Relaxed structures: amorphous SiO2/HfO2 with an oxide layer of 75% Nb and 25% Ce

Each slab has the added oxide between SiO2 below and HfO2 above. Learned potentials melted, quenched and relaxed it. DFT then relaxed only its middle, for up to 12 steps.

A slab (Ce2Hf24Nb6O115Si24), relaxed in r2SCAN:
171
Lattice="10.5 0 0 0 10.5 0 0 0 30" pbc="T T F"
O 8.393 4.509 5.246
O 8.244 7.063 5.236
O 7.973 9.884 5.32
O 0.347 5.81 5.457
O 7.394 2.097 5.588
O 5.726 4.216 5.721
O 3.001 4.612 5.75
Si 9.213 5.822 5.772
O 9.852 1.128 5.924
Si 7.237 3.66 6.024
Si 8.248 0.815 6.096
Si 8.273 8.459 6.077
O 0.649 3.451 6.168
Si 1.443 4.853 6.26
O 4.195 2.248 6.357
Si 4.308 3.884 6.444
O 9.821 8.393 6.514
Si 0.405 1.994 6.804
O 1.873 1.411 7.055
O 1.326 9.439 7.324
Si 3.43 1.327 7.445
O 9.158 5.789 7.399
O 7.431 8.527 7.493
O 3.8 10.243 7.549
O 7.485 3.846 7.637
O 7.784 0.582 7.65
O 1.698 5.361 7.791
Si 0.031 8.687 7.917
O 4.382 4.26 8.048
O 3.086 7.684 8.111
O 10.147 2.132 8.2
Si 2.68 9.255 8.172
Si 8.338 4.94 8.495
Si 7.905 9.722 8.531
Si 1.965 6.646 8.73
O 0.535 7.417 8.787
O 3.798 1.893 8.917
O 9.495 9.501 8.861
Si 4.167 3.414 9.43
O 7.337 5.757 9.424
O 9.485 4.305 9.483
Si 9.896 2.709 9.69
O 2.561 9.386 9.811
O 7.054 9.696 9.866
O 5.535 3.856 10.178
O 2.297 6.676 10.321
O 0.795 2.469 10.428
O 2.987 3.853 10.438
Si 6.269 5.257 10.547
O 8.691 2.1 10.553
O 5.349 6.572 10.772
Si 2.479 8.23 10.981
Si 1.751 3.365 11.387
Si 6.997 10.059 11.459
O 6.456 1.12 11.622
Ce 10.257 6.404 11.581
O 1.1 8.488 11.77
O 0.848 4.578 11.908
O 7.049 4.933 11.913
Si 8.022 1.602 11.976
O 8.839 7.416 12.047
O 3.737 8.141 11.973
Si 5.25 7.546 12.084
O 6.173 8.868 12.129
O 8.455 10.484 12.108
O 2.256 2.432 12.615
O 8.239 2.616 13.183
O 0.854 0.269 13.328
Si 6.422 5.151 13.415
O 5.651 6.617 13.356
O 0.969 6.806 13.626
Si 1.376 1.727 13.812
O 5.343 4.034 13.848
Nb 0.912 8.914 13.788
O 0.11 2.597 14.266
O 7.711 5.048 14.367
O 2.555 8.912 14.504
Nb 9.082 3.673 14.707
O 5.784 0.821 14.829
Si 1.238 5.812 14.9
O 2.396 1.542 15.049
O 2.35 4.637 14.989
Ce 4.581 2.506 15.107
O 10.261 5.111 15.133
O 10.154 8.817 15.122
O 1.793 6.752 16.149
O 8.489 2.997 16.273
O 4.362 6.394 16.282
Hf 3.385 8.489 16.344
O 5.493 8.606 16.303
O 7.851 10.182 16.379
O 3.985 0.064 16.499
Nb 6.021 10.47 16.541
O 7.835 7.246 16.572
Hf 9.085 8.68 16.872
O 3.432 3.069 16.968
Hf 2.847 5.061 17.048
Hf 2.337 1.174 17.14
O 6.007 2.004 17.085
O 6.555 4.782 17.149
Nb 6.114 6.545 17.054
O 1.679 9.735 17.098
O 0.643 1.84 17.876
Nb 7.398 2.973 18.01
O 1.056 4.859 18.063
O 0.088 7.982 18.123
O 3.283 7.998 18.264
O 5.562 10.275 18.622
O 3.783 5.32 18.801
O 5.855 7.16 18.809
O 8.36 9.218 18.793
O 9.046 3.813 18.861
O 2.935 0.479 19.039
O 7.919 1.458 18.975
Hf 0.156 6.255 19.13
Hf 1.692 9.089 19.062
Hf 0.57 3.1 19.369
O 8.581 6.372 19.433
O 6.557 3.806 19.564
O 2.458 3.205 19.873
O 1.722 7.02 20.116
Hf 3.946 7.165 20.098
Hf 7.402 7.907 20.055
Nb 4.484 10.491 20.079
Hf 8.953 0.227 20.186
Hf 4.294 3.791 20.168
O 0.211 9.665 20.372
O 4.975 1.814 20.589
Hf 8.199 4.617 20.57
O 3.139 9.087 20.553
O 10.384 1.774 20.689
O 10.393 4.954 20.706
O 4.955 5.566 20.86
O 5.538 8.733 20.872
O 8.235 9.177 21.282
O 7.319 6.255 21.665
O 9.654 7.237 22.023
O 8.905 3.346 22.082
O 3.909 3.694 22.278
O 3.927 0.315 22.438
O 6.54 0.312 22.387
O 9.247 0.417 22.416
O 6.437 3.759 22.397
O 3.977 7.164 22.402
Hf 10.334 9.224 22.352
O 1.155 3.787 22.621
Hf 0.485 5.783 22.604
Hf 5.417 2.041 22.774
Hf 5.523 5.574 22.804
O 1.227 0.128 22.945
Hf 0.085 1.985 22.881
Hf 5.324 9.253 23.116
O 1.249 7.731 23.151
Hf 8.098 6.995 23.475
O 6.122 7.522 23.605
Hf 8.009 3.687 23.799
O 9.402 5.42 23.811
Hf 2.703 3.79 23.923
O 8.837 8.895 23.914
Hf 7.877 0.374 23.952
Hf 2.802 0.51 24.084
Hf 2.943 7.136 24.06
O 4.05 2.111 24.314
O 6.771 2.126 24.282
O 4.128 5.402 24.323
O 6.972 5.361 24.301
O 9.246 2.044 24.433
O 1.673 5.545 24.365
O 1.572 2.12 24.486
O 3.504 9.091 24.509
O 6.261 9.931 24.692

A slab (Ce2Hf24Nb6O115Si24), relaxed in r2SCAN:
171
Lattice="10.5 0 0 0 10.5 0 0 0 30" pbc="T T F"
O 4.413 2.258 5.348
O 3.94 5.146 5.398
O 2.058 3.404 5.537
O 4.41 7.723 5.652
O 5.436 10.142 5.739
O 2.868 0.084 5.809
O 1.858 6.798 5.807
Si 3.628 3.621 5.882
O 9.622 7.086 5.856
O 0.536 1.276 6.045
O 7.02 7.79 6.014
Si 4.308 0.776 6.096
Si 3.434 6.524 6.134
O 0.703 9.109 6.226
Si 5.616 8.594 6.303
O 10.113 3.799 6.377
Si 0.883 2.815 6.466
O 7.891 5.193 6.487
Si 0.564 7.515 6.484
Si 1.424 10.497 6.545
Si 8.194 6.815 6.607
O 8.135 2.381 7.199
Si 8.693 3.921 7.151
O 3.928 3.719 7.471
O 4.317 1.161 7.688
O 3.536 6.479 7.744
O 5.439 8.671 7.92
O 1.507 2.741 7.982
O 0.491 7.145 8.08
O 1.609 0.13 8.167
O 6.822 0.281 8.216
O 8.406 7.182 8.188
Si 4.563 2.6 8.425
Si 7.302 1.797 8.482
O 6.127 2.892 8.523
O 8.848 4.271 8.711
Si 1.221 1.483 8.969
Si 9.74 7.282 9.127
Si 6.03 9.64 9.07
O 10.131 1.535 9.156
Si 3.66 6.551 9.323
O 5.239 6.576 9.805
O 9.844 8.74 9.832
O 4.085 2.653 9.941
O 7.817 1.713 10.03
O 3.052 5.216 10.023
O 2.773 7.772 9.974
O 4.816 10.149 10.036
O 7.065 8.921 10.092
Si 8.824 4.69 10.259
O 9.69 6.095 10.271
O 1.847 1.597 10.455
Si 9.344 1.796 10.538
O 7.308 5.027 10.762
O 9.484 3.375 11.035
Si 6.029 5.975 11.11
Si 3.163 2.232 11.182
Si 9.974 9.351 11.337
O 9.83 0.507 11.449
Si 3.27 5.105 11.633
Si 2.372 7.975 11.553
Si 7.097 8.72 11.713
Si 4.56 10.134 11.653
O 0.915 8.709 11.837
O 3.903 1.072 12.039
O 2.799 3.59 12.032
O 4.874 5.209 11.97
O 6.575 7.208 12.028
O 3.516 8.978 12.125
O 2.513 6.46 12.229
O 8.655 8.856 12.175
O 6.018 9.791 12.328
O 9.43 3.592 13.941
O 5.2 2.657 14.188
O 0.286 6.351 14.448
O 8.416 0.95 14.569
O 0.864 1.08 14.623
O 7.352 8.341 14.745
O 7.79 5.758 14.789
Nb 9.845 2.035 14.973
Nb 9.509 5.181 15.04
Nb 6.196 6.897 15.405
O 4.756 8.167 15.374
O 5.236 5.235 15.492
O 2.76 3.357 15.589
Nb 4.739 3.365 15.664
O 2.296 8.784 15.982
O 10.204 8.966 16.043
Ce 8.094 9.782 15.978
O 0.019 3.668 16.164
Hf 0.914 7.304 16.192
Hf 1.141 10.443 16.344
O 3.067 0.596 16.68
O 9.801 1.054 16.729
Nb 4.192 9.458 16.719
O 5.966 10.228 16.675
O 2.266 5.822 16.783
O 9.737 6.094 16.783
O 5.806 2.424 16.913
Nb 1.826 3.965 17.101
O 6.667 7.189 17.129
O 3.422 3.381 18.092
O 3.966 8.284 18.119
O 0.844 7.524 18.274
O 1.104 0.09 18.386
Hf 6.314 1.205 18.406
O 1.032 2.547 18.398
O 7.993 10.262 18.419
O 8.082 2.25 18.593
O 4.47 0.202 18.67
O 7.962 5.165 18.693
O 1.052 5.025 18.792
O 4.55 5.755 18.786
Hf 9.754 6.261 18.834
Hf 9.817 1.161 18.887
Hf 2.711 1.325 18.93
Hf 2.646 6.732 19.002
Hf 6.461 6.539 19.067
O 8.448 7.648 19.364
O 5.762 2.757 19.687
Hf 4.349 4.137 20.059
O 6.052 8.198 20.083
O 9.883 2.661 20.297
Ce 7.879 3.617 20.274
Hf 4.315 9.343 20.287
Hf 7.873 9.363 20.278
O 2.759 2.846 20.401
Hf 1.004 3.827 20.443
O 2.87 8.065 20.36
O 9.517 0.037 20.555
O 6.317 0.186 20.563
O 2.874 0.28 20.622
O 9.802 5.277 20.646
O 2.683 5.387 20.628
O 6.178 5.225 20.664
O 0.963 1.889 22.275
O 4.465 1.887 22.273
O 7.965 1.887 22.273
O 0.963 7.14 22.283
O 4.463 7.138 22.278
O 7.968 7.137 22.281
O 0.966 4.614 22.475
O 4.465 4.613 22.474
O 7.967 4.612 22.473
O 0.966 9.862 22.472
O 4.466 9.861 22.47
O 7.97 9.86 22.473
Hf 2.716 0.476 22.758
Hf 6.218 0.475 22.757
Hf 9.717 0.476 22.76
Hf 2.715 5.728 22.766
Hf 6.217 5.726 22.764
Hf 9.716 5.728 22.767
Hf 0.965 3.14 23.861
Hf 4.465 3.138 23.859
Hf 7.966 3.138 23.859
Hf 0.966 8.393 23.865
Hf 4.467 8.391 23.862
Hf 7.968 8.39 23.864
O 2.718 1.845 24.229
O 6.216 1.846 24.227
O 9.713 1.844 24.232
O 2.721 7.097 24.238
O 6.213 7.098 24.232
O 9.714 7.095 24.241
O 2.715 4.286 24.289
O 6.216 4.286 24.287
O 9.716 4.285 24.289
O 2.715 9.539 24.285
O 6.218 9.538 24.284
O 9.718 9.537 24.288

A slab (Ce2Hf24Nb6O115Si24), relaxed in r2SCAN:
171
Lattice="10.5 0 0 0 10.5 0 0 0 30" pbc="T T F"
O 0.461 9.756 5.286
O 0.655 1.933 5.391
O 9.621 7.134 5.481
O 3.019 0.403 5.719
O 9.746 4.379 5.785
Si 1.363 0.512 5.895
Si 9.87 8.713 5.98
O 8.379 9.39 5.969
Si 10.28 2.947 6.376
Si 9.252 5.818 6.429
O 5.738 10.232 6.399
O 7.651 5.815 6.834
O 3.642 8.702 6.837
Si 4.124 10.233 6.776
O 8.962 2.128 6.914
O 4.944 6.432 6.913
Si 7.14 9.61 7.027
O 2.16 6.698 7.375
O 0.056 8.493 7.432
O 1.25 0.537 7.512
Si 3.674 7.267 7.548
Si 6.43 6.566 7.627
O 0.745 3.134 7.692
O 6.796 8.162 7.69
O 10.139 5.967 7.785
Si 0.728 7.141 8.028
O 7.773 0.113 8.14
O 4.055 0.388 8.27
Si 8.644 1.46 8.366
Si 0.999 1.764 8.548
O 7.48 2.335 9.128
O 6.143 5.999 9.149
O 3.961 7.389 9.143
O 10.039 1.366 9.223
O 2.299 1.955 9.488
O 0.87 7.487 9.599
Si 3.54 0.871 9.709
O 4.95 1.428 10.292
Si 6.347 2.278 10.297
O 5.73 3.757 10.415
Si 6.088 5.294 10.585
O 2.794 10.225 10.566
Si 4.251 7.492 10.743
O 5.252 8.757 11.053
Ce 1.289 8.812 11.186
O 4.925 6.129 11.321
O 7.428 5.359 11.485
O 7.205 1.756 11.579
O 2.919 7.645 11.643
O 0.734 4.058 12.302
O 8.896 7.246 12.427
O 7.436 9.33 12.392
O 10.133 9.534 12.405
Si 5.816 9.285 12.48
O 5.465 0.3 12.932
Si 8.003 5.964 12.855
Si 8.839 8.778 12.947
Si 6.585 1.476 13.042
O 3.176 3.76 13.311
Si 1.643 3.265 13.418
O 5.867 2.846 13.474
Si 0.176 5.109 13.453
O 9.077 4.974 13.552
O 5.242 8.308 13.619
O 0.881 6.535 13.669
O 1.427 1.737 13.78
O 6.887 6.305 13.959
O 7.749 1.105 14.148
O 4.314 6.008 14.563
Si 5.559 7.032 14.553
O 8.771 8.752 14.6
Nb 4.509 3.464 14.661
O 0.962 4.226 14.666
O 3.832 1.921 15.217
O 2.956 9.795 15.24
Ce 2.211 6.21 15.505
O 10.318 0.249 15.641
Hf 1.805 0.928 15.598
O 6.172 4.024 15.731
Nb 8.594 1.227 15.838
O 5.899 7.723 16.014
O 9.007 2.964 16.084
O 3.537 4.289 16.24
O 0.539 7.838 16.309
Nb 9.483 8.692 16.332
O 3.298 7.384 16.841
O 7.075 1.682 16.905
O 1.811 2.381 16.969
Nb 3.464 9.243 16.952
Nb 7.243 3.597 17.105
O 8.233 7.466 17.109
Si 2.559 3.715 17.387
Si 6.609 7.261 17.417
O 4.992 10.151 17.427
O 8.687 10.215 17.391
O 1.598 5.035 17.548
O 1.944 10.299 17.48
O 6.018 5.76 17.683
O 8.558 4.819 17.883
O 6.353 8.165 18.782
O 6.448 3.361 18.866
O 3.319 3.703 18.882
O 3.391 8.985 19.144
O 0.025 9.142 19.228
O 0.011 1.181 19.327
O 3.506 1.017 19.444
O 3.48 6.237 19.449
O 10.466 6.418 19.377
O 6.972 0.714 19.472
O 0.024 3.935 19.462
Hf 5.211 5.108 19.5
Hf 5.145 10.265 19.465
Hf 8.896 10.435 19.46
Hf 1.714 10.359 19.565
Hf 1.693 5.18 19.651
Nb 8.969 5.151 19.662
O 7.104 5.815 19.898
O 8.529 8.883 20.723
Hf 6.864 2.344 20.758
Hf 3.473 2.469 20.835
O 8.547 3.639 20.836
Hf 6.908 7.619 20.825
Hf 3.477 7.745 20.829
Hf 10.47 7.849 20.838
Hf 10.497 2.495 20.863
O 5.153 3.651 20.943
O 5.255 8.909 20.989
O 1.852 3.697 21.062
O 1.753 8.956 21.074
O 5.216 1.137 21.29
O 1.685 1.169 21.277
O 8.77 1.166 21.251
O 5.161 6.392 21.279
O 8.885 6.444 21.332
O 1.679 6.46 21.289
O 3.467 2.315 22.954
O 6.969 2.316 22.955
O 10.47 2.314 22.957
O 3.471 7.566 22.952
O 6.973 7.567 22.951
O 10.473 7.567 22.951
O 6.968 5.038 23.149
O 3.47 10.288 23.147
O 6.972 10.29 23.149
O 3.471 5.039 23.15
O 10.467 5.039 23.151
O 10.47 10.287 23.151
Hf 1.719 0.902 23.439
Hf 5.221 0.903 23.436
Hf 8.721 0.904 23.44
Hf 1.719 6.152 23.435
Hf 5.22 6.154 23.436
Hf 8.717 6.152 23.437
Hf 3.469 3.566 24.539
Hf 6.967 3.566 24.539
Hf 10.469 3.566 24.541
Hf 3.47 8.817 24.537
Hf 6.971 8.817 24.537
Hf 10.47 8.814 24.538
O 1.72 2.271 24.912
O 5.219 2.27 24.909
O 8.721 2.272 24.912
O 1.719 7.521 24.906
O 5.222 7.522 24.907
O 8.72 7.521 24.908
O 1.719 4.712 24.962
O 5.219 4.712 24.964
O 8.716 4.712 24.965
O 1.72 9.962 24.965
O 5.219 9.963 24.961
O 8.719 9.963 24.966

A slab (Ce2Hf24Nb6O115Si24), relaxed in r2SCAN:
171
Lattice="10.5 0 0 0 10.5 0 0 0 30" pbc="T T F"
O 3.448 8.718 5.277
O 0.634 7.739 5.432
O 6.03 9.548 5.407
O 8.596 8.468 5.766
O 4.009 0.845 5.873
O 7.993 0.663 6.038
Si 2.166 7.961 6.003
Si 4.506 9.771 5.988
O 9.42 3.087 6.157
O 9.349 5.873 6.249
O 2.666 6.396 6.229
Si 7.485 9.611 6.18
O 3.148 3.468 6.341
Si 9.773 7.464 6.321
O 10.472 0.589 6.423
Si 9.185 1.55 6.717
Si 3.411 1.947 6.936
Si 2.521 4.906 6.937
Si 9.834 4.478 6.962
O 0.948 4.583 7.111
O 1.863 9.152 7.117
Si 1.078 0.036 7.479
O 2.069 1.305 7.594
O 4.611 9.432 7.586
O 7.209 9.273 7.743
O 10.144 7.732 7.898
O 4.399 2.02 8.233
O 8.902 1.745 8.317
O 3.348 5.159 8.294
O 9.188 4.302 8.451
Si 5.838 8.989 8.541
O 0.243 10.16 8.819
O 5.655 7.423 8.929
Si 0.02 8.604 9.221
Si 8.874 2.949 9.365
O 5.727 4.779 9.409
Si 4.622 1.093 9.59
O 5.594 10.253 9.612
O 7.392 3.036 9.874
Si 3.083 5.296 9.911
Si 5.724 6.275 10.04
O 1.465 8.332 9.957
O 3.166 0.735 10.236
O 1.544 5.775 10.171
O 9.261 8.267 10.176
Si 6.048 3.589 10.468
O 5.23 2.176 10.648
O 4.179 6.3 10.605
O 9.604 2.421 10.73
O 3.165 3.956 10.837
O 7.156 6.556 10.767
Si 8.584 7.21 11.214
Si 2.127 8.57 11.419
O 9.728 6.083 11.494
Si 0.836 5.979 11.636
O 3.76 8.688 11.56
O 8.255 0.102 11.703
Si 2.702 0.773 11.796
O 5.982 4.193 11.946
Si 8.949 1.576 12.013
O 1.663 10.03 12.015
O 2.123 2.165 12.316
Si 2.526 3.732 12.34
O 1.512 7.336 12.306
O 1.23 4.69 12.523
O 8.271 8.036 12.542
O 4.052 0.503 12.729
O 7.776 2.335 12.847
O 6.112 9.466 12.831
Si 4.506 9.394 12.866
Si 7.763 9.543 12.866
O 10.189 1.288 12.988
Ce 5.722 2.599 13.364
O 3.572 3.973 13.548
O 3.829 8.762 14.156
O 8.357 9.882 14.312
O 0.208 8.38 14.805
Ce 10.379 0.791 14.99
O 5.468 3.421 15.119
O 5.364 6.209 15.149
O 2.724 6.22 15.158
Hf 2.223 8.179 15.181
Nb 4.006 4.86 15.426
O 0.116 2.878 15.462
O 1.889 10.389 15.497
Nb 9.233 8.509 15.984
O 7.741 7.283 16.172
O 2.677 3.839 16.453
O 9.277 10.263 16.568
Nb 6.084 6.674 16.861
Nb 0.991 3.333 17.033
O 2.555 8.53 17.049
O 4.915 5.027 17.247
O 5.197 8.141 17.311
O 3.828 0.989 17.387
O 10.136 7.924 17.429
Nb 2.372 10.412 17.415
O 0.844 1.354 17.464
O 10.377 4.701 17.549
O 6.377 6.403 18.917
O 6.225 2.862 19.127
O 1.095 3.189 19.123
O 3.632 9.83 19.118
O 1.126 9.947 19.052
O 9.127 2.934 19.198
O 3.736 2.973 19.169
O 9.015 6.314 19.226
O 9.092 9.899 19.247
O 6.172 9.979 19.218
O 3.833 6.45 19.262
Hf 10.153 1.112 19.438
Hf 4.877 1.209 19.362
Hf 4.865 4.627 19.379
O 0.956 6.347 19.362
Hf 4.883 8.221 19.442
Hf 10.141 8.071 19.477
Nb 10.135 4.717 19.566
Hf 7.536 2.873 20.649
Hf 2.36 2.952 20.701
Hf 2.396 6.449 20.722
Hf 7.522 6.395 20.667
Hf 2.319 9.896 20.74
Hf 7.553 9.924 20.669
O 3.431 1.157 20.848
O 8.654 1.167 20.896
O 8.679 4.635 20.939
O 8.637 8.119 20.902
O 3.42 4.673 20.955
O 6.132 4.718 21.049
O 3.455 8.214 20.997
O 0.874 1.188 21.056
O 6.124 1.203 21.131
O 6.132 8.081 21.075
O 0.901 8.261 21.121
O 0.829 4.594 21.156
O 2.009 2.931 22.802
O 7.259 2.921 22.803
O 2.012 6.419 22.797
O 7.261 6.423 22.8
O 2.011 9.922 22.801
O 7.262 9.917 22.802
O 4.734 2.92 22.995
O 9.982 2.925 22.993
O 4.736 6.42 22.993
O 9.985 6.423 22.99
O 4.736 9.919 22.993
O 9.987 9.925 22.995
Hf 0.6 1.176 23.285
Hf 5.851 1.169 23.286
Hf 0.603 4.674 23.283
Hf 5.851 4.671 23.285
Hf 0.603 8.171 23.281
Hf 5.854 8.169 23.286
Hf 3.266 2.922 24.384
Hf 8.516 2.922 24.386
Hf 3.267 6.419 24.381
Hf 8.519 6.42 24.383
Hf 3.267 9.919 24.383
Hf 8.517 9.92 24.384
O 1.973 1.177 24.755
O 4.413 1.168 24.808
O 7.223 1.171 24.756
O 9.664 1.173 24.811
O 1.974 4.677 24.759
O 4.416 4.67 24.809
O 7.226 4.674 24.756
O 9.667 4.672 24.809
O 1.975 8.171 24.753
O 4.416 8.169 24.809
O 7.226 8.172 24.759
O 9.667 8.17 24.805

A slab (Ce2Hf24Nb6O115Si24), relaxed in r2SCAN:
171
Lattice="10.5 0 0 0 10.5 0 0 0 30" pbc="T T F"
O 6.463 9.793 5.407
O 0.962 0.732 5.46
O 8.982 10.395 5.468
O 8.366 7.775 5.645
O 3.79 0.089 5.688
O 9.45 2.54 5.708
O 7.145 3.904 5.788
O 9.337 5.275 6.018
Si 7.912 9.303 5.986
Si 9.97 1.032 6.068
O 4.889 5.607 6.091
O 4.597 8.189 6.135
Si 5.062 9.721 6.245
Si 2.286 0.317 6.324
O 4.737 3.018 6.331
Si 8.681 3.822 6.355
Si 5.747 4.28 6.522
Si 9.066 6.73 6.699
Si 4.341 6.861 6.996
O 0.046 7.358 7.03
O 1.889 9.407 7.036
O 2.49 1.681 7.198
O 2.732 6.909 7.341
Si 3.699 2.698 7.52
Si 1.471 7.931 7.593
O 7.829 9.237 7.619
O 9.979 0.842 7.684
O 5.452 10.163 7.784
O 8.748 3.639 7.975
O 8.011 6.479 7.959
O 3.157 4.156 8.061
O 6.177 4.528 8.073
O 5.326 6.929 8.305
O 4.516 2.015 8.739
O 0.675 4.201 8.699
Si 6.609 5.971 8.68
Si 6.807 9.943 8.674
O 7.697 0.776 9.023
Si 9.312 0.854 9.153
Si 9.733 3.705 9.226
O 1.29 8.232 9.192
Si 2.138 3.96 9.327
O 9.72 2.239 9.904
O 9.924 10.086 9.931
O 2.363 2.463 9.993
O 6.308 9.431 10.147
Si 3.882 1.888 10.22
O 9.36 4.881 10.236
O 6.641 6.028 10.28
Si 0.245 8.753 10.316
O 2.356 4.988 10.547
O 9.674 7.546 10.472
O 4.136 0.392 10.8
Si 9.667 6.124 11.206
O 4.591 2.916 11.271
Si 5.603 10.322 11.35
O 6.519 1.175 11.557
O 7.064 3.828 11.582
Si 7.008 5.438 11.732
O 0.97 9.024 11.729
Si 6.035 2.652 11.996
Si 1.812 5.013 12.071
O 0.497 5.964 12.101
O 8.422 6.042 12.185
O 1.401 3.576 12.707
O 5.441 9.613 12.786
O 2.957 5.858 12.899
O 6.121 5.924 13.013
Si 1.253 9.555 13.235
O 0.998 0.673 13.355
O 5.849 2.758 13.592
O 2.808 9.367 13.595
Nb 1.744 2.263 14.171
O 0.366 8.669 14.313
O 3.046 3.734 14.638
O 8.575 6.705 14.59
Nb 3.097 5.796 14.75
Nb 6.647 6.272 14.837
Ce 4.503 9.521 14.776
O 3.204 1.189 15.016
O 1.156 5.776 15.056
Nb 10.281 7.066 15.195
O 4.938 5.286 15.336
O 3.416 7.479 15.305
O 6.115 7.89 15.316
Ce 4.919 2.859 15.444
O 6.26 0.756 15.646
O 0.985 2.245 15.791
O 7.377 5.088 16.198
O 8.53 2.682 16.606
O 8.777 10.164 16.929
Nb 7.54 0.991 16.964
O 10.008 6.955 16.953
O 3.858 10.254 17.023
Nb 2.387 1.095 17.101
O 3.591 2.873 17.14
Si 7.606 3.887 17.213
O 1.062 10.402 17.346
O 6.227 3.008 17.416
O 6.418 0.572 18.466
O 1.231 2.061 18.591
O 8.345 4.406 18.591
Hf 9.885 9.91 18.748
O 5.847 8.222 18.829
O 0.624 8.286 18.846
O 8.872 1.353 18.919
Hf 4.52 3.336 18.931
O 0.427 4.846 18.916
O 3.285 5.011 18.894
O 5.783 5.014 18.883
O 8.618 8.288 18.912
O 3.579 1.252 18.964
O 3.349 8.272 18.977
Hf 9.979 6.673 19.095
Hf 4.636 9.912 19.067
Hf 10.053 3.062 19.27
Hf 4.637 6.631 19.381
O 6.13 2.881 20.24
O 0.852 10.31 20.251
Hf 7.33 1.193 20.362
Hf 2.104 1.409 20.407
Hf 7.183 4.761 20.396
Hf 1.934 4.884 20.42
Hf 7.228 8.339 20.373
Hf 1.941 8.447 20.389
O 0.861 6.637 20.642
O 8.631 6.367 20.667
O 6.052 10.063 20.653
O 0.821 3.08 20.82
O 8.632 3.121 20.843
O 3.405 3.17 20.751
O 6.104 6.58 20.792
O 8.642 10.033 20.772
O 3.358 10.066 20.836
O 3.353 6.562 20.927
O 2.238 1.318 22.507
O 7.491 1.324 22.493
O 2.239 4.808 22.514
O 7.491 4.82 22.493
O 2.241 8.306 22.507
O 7.493 8.318 22.491
O 4.762 1.32 22.691
O 10.016 1.32 22.703
O 4.764 4.818 22.697
O 10.017 4.818 22.706
O 4.765 8.316 22.687
O 10.019 8.32 22.698
Hf 3.644 3.068 22.993
Hf 8.9 3.07 22.985
Hf 3.646 6.566 22.992
Hf 8.902 6.57 22.981
Hf 3.648 10.066 22.984
Hf 8.903 10.07 22.982
Hf 0.984 1.316 24.094
Hf 6.232 1.32 24.076
Hf 0.982 4.815 24.098
Hf 6.236 4.82 24.078
Hf 0.983 8.315 24.092
Hf 6.235 8.319 24.073
O 7.523 6.574 24.445
O 7.522 10.07 24.443
O 2.275 3.06 24.471
O 5.083 3.07 24.512
O 7.522 3.074 24.45
O 10.332 3.067 24.522
O 2.274 6.564 24.466
O 5.084 6.573 24.512
O 10.331 6.57 24.518
O 2.275 10.061 24.455
O 5.084 10.07 24.506
O 10.332 10.067 24.519
